Relaxed point defects in DyHg2Sn (P4/mmm)

Each is one defect in a periodic cell, named by the atoms that it adds and removes. Nearby atoms may have rearranged, and its site needn't be the most stable one. Unless it was free, the lattice is the bulk crystal's, which may come from another functional.

One Hg vacancy (Dy12Hg23Sn12), relaxed in r2SCAN:
47
Lattice="-4.4621 -8.9243 -4.7836 8.9243 0 9.5671 -8.9243 4.4621 4.7836" pbc="T T T"
Hg -2.43 -8.792 -2.399
Hg -2.433 -4.598 -2.402
Sn -6.658 -6.689 -0.064
Sn -2.261 -6.693 -0.099
Dy -8.924 -4.462 0
Dy -4.46 -4.452 0.039
Dy -0.004 -4.46 0.003
Sn -2.231 -2.231 0
Hg 2.237 -8.898 2.401
Hg 0 -6.693 2.392
Hg -2.237 -4.488 2.383
Hg 2.241 -4.484 2.403
Hg -6.676 -4.447 2.383
Hg -8.908 -2.241 2.386
Hg -0.007 -2.235 2.394
Hg -4.379 -2.14 2.4
Hg -6.693 0 2.392
Hg -2.029 0.136 2.402
Dy -4.462 -4.462 4.784
Dy 0.009 -4.459 4.784
Sn -6.693 -2.23 4.766
Sn -2.232 -2.232 4.772
Sn 2.231 -2.231 4.784
Dy -4.456 0.019 4.79
Dy 0.003 -0.011 4.821
Dy 4.454 -0.003 4.783
Sn -6.696 2.229 4.797
Sn 2.261 -6.694 4.882
Hg -0.016 -6.683 7.181
Hg 2.43 -4.595 7.183
Hg -2.248 -4.478 7.184
Hg 0.034 -2.314 7.196
Hg -4.452 -2.23 7.16
Hg 4.469 -2.227 7.174
Hg -2.231 0 7.175
Hg 2.221 0.022 7.164
Hg -0.01 2.23 7.191
Hg -4.497 2.314 7.155
Dy -4.464 -4.472 9.528
Dy -4.465 0.011 9.53
Sn -2.266 -2.236 9.631
Sn 2.234 -2.229 9.553
Dy -0.006 -0.019 9.561
Dy 4.466 -0.002 9.565
Sn -2.23 2.232 9.579
Sn 2.23 2.23 9.585
Hg -0.083 2.14 11.95

One Dy vacancy (Dy11Hg24Sn12), relaxed in r2SCAN:
47
Lattice="-4.4621 -8.9243 -4.7836 8.9243 0 9.5671 -8.9243 4.4621 4.7836" pbc="T T T"
Hg -4.465 -6.764 -2.468
Hg -2.231 -4.462 -2.392
Sn -2.234 -6.69 -0.026
Dy -8.926 -4.463 -0.004
Dy -4.479 -4.484 -0.025
Sn -6.693 -2.231 0
Sn -2.133 -2.132 -0.022
Hg -0.006 -2.159 2.314
Hg -2.175 -0.008 2.32
Hg 2.266 -8.917 2.445
Hg 0.007 -6.662 2.415
Hg -6.718 -4.475 2.383
Hg 2.231 -4.462 2.392
Hg -2.238 -4.447 2.354
Hg -8.933 -2.21 2.379
Hg -4.447 -2.245 2.358
Hg -6.671 0.012 2.424
Hg -4.462 2.231 2.392
Dy -4.468 -4.459 4.75
Sn 2.322 -6.786 4.777
Sn -2.23 -6.676 4.814
Dy 4.457 -4.464 4.787
Dy -0.021 -4.439 4.777
Sn -6.689 -2.233 4.804
Sn -2.231 -2.231 4.784
Sn 2.227 -2.229 4.764
Dy -8.919 0.002 4.78
Dy -4.441 -0.023 4.791
Dy 0.006 -0.003 4.817
Dy 4.462 0 4.784
Sn -2.232 2.214 4.753
Sn -6.784 2.324 4.79
Hg 2.209 -4.475 7.143
Hg -6.728 4.455 7.122
Hg -2.287 -4.454 7.247
Hg 4.471 -2.252 7.188
Hg -0.015 -2.217 7.209
Hg -2.224 -0.015 7.213
Hg 2.256 0.013 7.184
Hg -4.469 2.2 7.153
Hg 0 2.231 7.175
Hg -4.456 -2.303 7.253
Sn -2.329 -2.33 9.589
Dy 0.017 0.021 9.592
Dy 4.464 0.001 9.571
Sn -2.228 2.228 9.593
Hg 0.003 2.302 12.035

One Sn vacancy (Dy12Hg24Sn11), relaxed in r2SCAN:
47
Lattice="-4.4621 -8.9243 -4.7836 8.9243 0 9.5671 -8.9243 4.4621 4.7836" pbc="T T T"
Hg -4.337 -6.692 -2.548
Sn -2.223 -6.69 -0.021
Dy -8.872 -4.501 0.007
Dy -4.47 -4.461 -0.016
Sn -2.247 -2.263 -0.036
Dy -0.049 -0.043 0.008
Hg -9.069 -2.234 2.228
Hg -11.169 -4.416 2.287
Hg -4.453 -6.68 2.377
Hg -0.049 -6.704 2.396
Hg -2.231 -4.462 2.392
Hg -6.69 -4.417 2.404
Hg -4.413 -2.22 2.388
Hg -0.01 -2.244 2.407
Hg -6.709 -0.055 2.411
Hg -2.224 0.025 2.415
Sn -2.216 -6.661 4.819
Sn 2.247 -6.696 4.789
Dy -8.918 -4.462 4.76
Dy -4.468 -4.471 4.798
Dy 0.008 -4.463 4.799
Dy 4.41 -4.424 4.776
Sn -6.693 -2.231 4.784
Sn -2.239 -2.234 4.804
Sn 2.199 -2.203 4.783
Dy -8.919 0.009 4.769
Dy -4.468 0 4.807
Dy 0 0 4.784
Sn -2.199 2.203 4.784
Sn -6.686 2.271 4.781
Hg 2.231 -4.462 7.175
Hg -6.677 -4.407 7.156
Hg 4.488 -2.229 7.18
Hg -6.696 -0.045 7.164
Hg 2.224 -0.025 7.153
Hg -4.462 2.231 7.175
Hg -2.227 -4.384 7.307
Hg -4.318 -2.228 7.339
Hg -0.125 -2.232 7.331
Hg -2.218 -0.046 7.28
Sn 2.215 -2.228 9.561
Dy 0.049 0.043 9.559
Dy 4.462 0 9.567
Sn -2.238 2.192 9.57
Hg -2.235 -0.078 11.827
Hg 0 2.231 11.959
Hg 4.437 2.229 11.954
